Relaxed surfaces of B2CS (R3m)

Miller indices refer to the conventional cell with roughly a = 2.9 Å, c = 17.7 Å. A slab's termination, or an adsorbate's site, needn't be the most stable one. Unless it was free, the lattice is the bulk crystal's, which may come from another functional.

A (0001) slab (4 B, 2 C and 2 S atoms), relaxed in r2SCAN+rVV10 with the first 4 atoms held:
8
Lattice="2.8558 0 0 -1.4279 2.4732 0 0 0 22.5475" pbc="T T F"
B 0 1.649 8.589
S 1.428 0.824 9.502
B 0 1.649 13.046
C 1.428 0.824 13.198
B 0 0 6.802
C 0 1.649 6.952
B 1.428 0.824 14.835
S 0 0 15.746

A (1 0 -1 10) slab (14 B, 7 C and 7 S atoms), relaxed in r2SCAN+rVV10 with the first 12 atoms held:
28
Lattice="2.8558 0 0 0 10.3425 0 0 0 23.1261" pbc="T T F"
B 0 4.068 9.787
S 1.428 8.985 10.122
C 1.428 4.817 10.163
B 0 7.776 10.352
B 1.428 6.039 11.28
S 0 0.614 11.616
C 0 6.788 11.657
B 1.428 9.748 11.846
B 0 8.01 12.774
S 1.428 2.585 13.109
C 1.428 8.759 13.15
B 0 1.377 13.339
S 1.428 4.348 6.523
B 0 3.751 7.437
B 0 0.624 7.528
C 1.428 0.813 7.665
B 1.428 2.149 8.5
S 0 6.886 8.513
C 0 2.877 8.767
B 1.428 5.901 9.086
B 1.428 9.929 14.226
C 0 0.276 14.56
B 1.428 3.202 15.086
S 0 4.481 15.156
B 0 1.39 15.772
C 1.428 1.962 15.99
B 0 4.921 16.947
S 1.428 5.255 17.935

A (1 0 -1 10) slab (14 B, 7 C and 7 S atoms), relaxed in r2SCAN+rVV10 with the first 12 atoms held:
28
Lattice="2.8558 0 0 0 10.3425 0 0 0 23.1261" pbc="T T F"
B 0 4.068 9.787
S 1.428 8.985 10.122
C 1.428 4.817 10.163
B 0 7.776 10.352
B 1.428 6.039 11.28
S 0 0.614 11.616
C 0 6.788 11.657
B 1.428 9.748 11.846
B 0 8.01 12.774
S 1.428 2.585 13.109
C 1.428 8.759 13.15
B 0 1.377 13.339
S 1.428 4.308 6.401
B 0 3.756 7.354
B 0 0.602 7.553
C 1.428 0.808 7.674
B 1.428 2.183 8.454
S 0 6.879 8.513
C 0 2.921 8.702
B 1.428 5.946 9.138
B 1.428 9.929 14.226
C 0 0.274 14.56
B 1.428 3.211 15.089
S 0 4.494 15.147
B 0 1.393 15.762
C 1.428 1.972 15.984
B 0 4.935 16.933
S 1.428 5.277 17.927

A (10-17) slab (14 B, 7 C and 7 S atoms), relaxed in r2SCAN+rVV10 with the first 9 atoms held:
28
Lattice="2.8558 0 0 -1.4279 8.5034 0 0 0 25.7067" pbc="T T F"
C 1.428 4.18 10.935
B 0 7.061 11.641
S 1.428 8.291 11.627
B 1.428 5.187 12.249
C 0 5.859 12.752
S 1.428 1.466 13.443
B 0 0.236 13.457
B 0 6.866 14.066
C 1.428 7.537 14.568
S 1.428 4.406 7.082
B 0 0.51 7.727
C 1.428 0.702 7.872
B 0 3.717 7.946
B 1.428 1.983 8.798
C 0 2.683 9.138
S 0 6.493 9.689
B 1.428 5.495 10.172
B 0 3.605 10.439
B 1.428 1.92 15.359
S 0 3.163 15.573
B 1.428 8.464 15.84
C 1.428 0.557 16.303
B 0 3.189 17.611
B 1.428 1.28 17.775
S 1.428 4.409 18.038
C 0 1.756 18.152
B 1.428 4.309 19.876
S 0 4.341 20.925
